Relaxed crystal structures

Nd2Cu2Cd (Cmmm), relaxed in r2SCAN:
{"group": "Cmmm", "cell": {"a": 4.225, "b": 14.495, "c": 3.752}, "sites": [["Nd", "4i", 0, 0.1321, 0], ["Cu", "4j", 0, 0.2964, 0.5], ["Cd", "2c", 0.5, 0, 0.5]]}

NdCu2Ge2 (I4/mmm), relaxed in r2SCAN:
{"group": "I4/mmm", "cell": {"a": 4.136, "c": 10.186}, "sites": [["Nd", "2a", 0, 0, 0], ["Cu", "4d", 0, 0.5, 0.25], ["Ge", "4e", 0, 0, 0.3766]]}

NdCuGa3 (I4mm), relaxed in r2SCAN:
{"group": "I4mm", "cell": {"a": 4.194, "c": 10.445}, "sites": [["Nd", "2a", 0, 0, 0], ["Cu", "2a", 0, 0, 0.6318], ["Ga", "2a", 0, 0, 0.4044], ["Ga", "4b", 0, 0.5, 0.2495]]}

NdCuGa3 (I4mm), relaxed in PBEsol:
{"group": "I4mm", "cell": {"a": 4.166, "c": 10.348}, "sites": [["Nd", "2a", 0, 0, 0], ["Cu", "2a", 0, 0, 0.6347], ["Ga", "2a", 0, 0, 0.4076], ["Ga", "4b", 0, 0.5, 0.2517]]}

NdCuSb2 (P4/nmm), relaxed in r2SCAN:
{"group": "P4/nmm", "origin": 2, "cell": {"a": 4.321, "c": 10.336}, "sites": [["Nd", "2c", 0.25, 0.25, 0.2482], ["Cu", "2b", 0.75, 0.25, 0.5], ["Sb", "2a", 0.75, 0.25, 0], ["Sb", "2c", 0.25, 0.25, 0.6492]]}

NdCu2Ga6 (P4/mmm), relaxed in r2SCAN:
{"group": "P4/mmm", "cell": {"a": 4.561, "c": 7.488}, "sites": [["Nd", "1a", 0, 0, 0], ["Cu", "1b", 0, 0, 0.5], ["Cu", "1d", 0.5, 0.5, 0.5], ["Ga", "2h", 0.5, 0.5, 0.159], ["Ga", "4i", 0, 0.5, 0.3229]]}

NdCu2Zn2Ga4 (P4/mmm), relaxed in r2SCAN:
{"group": "P4/mmm", "cell": {"a": 4.245, "c": 8.11}, "sites": [["Nd", "1a", 0, 0, 0], ["Cu", "1b", 0, 0, 0.5], ["Cu", "1d", 0.5, 0.5, 0.5], ["Zn", "2h", 0.5, 0.5, 0.1463], ["Ga", "4i", 0, 0.5, 0.3155]]}

Li5NdCu2 (Cmmm), relaxed in r2SCAN:
{"group": "Cmmm", "cell": {"a": 4.116, "b": 38.675, "c": 3.912}, "sites": [["Nd", "4i", 0, 0.2025, 0], ["Cu", "4j", 0, 0.2666, 0.5], ["Cu", "4j", 0, 0.3298, 0.5], ["Li", "4j", 0, 0.1243, 0.5], ["Li", "4i", 0, 0.3755, 0], ["Li", "4i", 0, 0.0607, 0], ["Li", "4j", 0, 0.4369, 0.5], ["Li", "2d", 0, 0, 0.5], ["Li", "2b", 0.5, 0, 0]]}

Li9Nd3Cu4 (P4/mmm), relaxed in r2SCAN:
{"group": "P4/mmm", "cell": {"a": 3.523, "c": 26.411}, "sites": [["Nd", "1a", 0, 0, 0], ["Cu", "2h", 0.5, 0.5, 0.0692], ["Nd", "2g", 0, 0, 0.1373], ["Cu", "2h", 0.5, 0.5, 0.2033], ["Li", "2g", 0, 0, 0.2519], ["Li", "2h", 0.5, 0.5, 0.3065], ["Li", "2g", 0, 0, 0.3738], ["Li", "2h", 0.5, 0.5, 0.4361], ["Li", "1b", 0, 0, 0.5]]}

Li5NdCu2 (Cmcm), relaxed in r2SCAN:
{"group": "Cmcm", "cell": {"a": 3.883, "b": 38.757, "c": 4.135}, "sites": [["Nd", "4c", 0, 0.4525, 0.25], ["Cu", "4c", 0, 0.0164, 0.25], ["Cu", "4c", 0, 0.0797, 0.25], ["Li", "4c", 0, 0.8746, 0.25], ["Li", "4c", 0, 0.6256, 0.25], ["Li", "4c", 0, 0.1873, 0.25], ["Li", "4c", 0, 0.311, 0.25], ["Li", "4c", 0, 0.7493, 0.25]]}

NdMg5Cu2 (Cmcm), relaxed in r2SCAN:
{"group": "Cmcm", "cell": {"a": 4.024, "b": 37.55, "c": 4.486}, "sites": [["Nd", "4c", 0, 0.4539, 0.25], ["Cu", "4c", 0, 0.0146, 0.25], ["Cu", "4c", 0, 0.0782, 0.25], ["Mg", "4c", 0, 0.8785, 0.25], ["Mg", "4c", 0, 0.623, 0.25], ["Mg", "4c", 0, 0.1867, 0.25], ["Mg", "4c", 0, 0.3138, 0.25], ["Mg", "4c", 0, 0.7499, 0.25]]}

NdCu2Sn2 (P4/nmm), relaxed in r2SCAN:
{"group": "P4/nmm", "origin": 2, "cell": {"a": 4.429, "c": 10.639}, "sites": [["Nd", "2c", 0.25, 0.25, 0.2616], ["Cu", "2b", 0.75, 0.25, 0.5], ["Cu", "2c", 0.25, 0.25, 0.8636], ["Sn", "2a", 0.75, 0.25, 0], ["Sn", "2c", 0.25, 0.25, 0.6268]]}
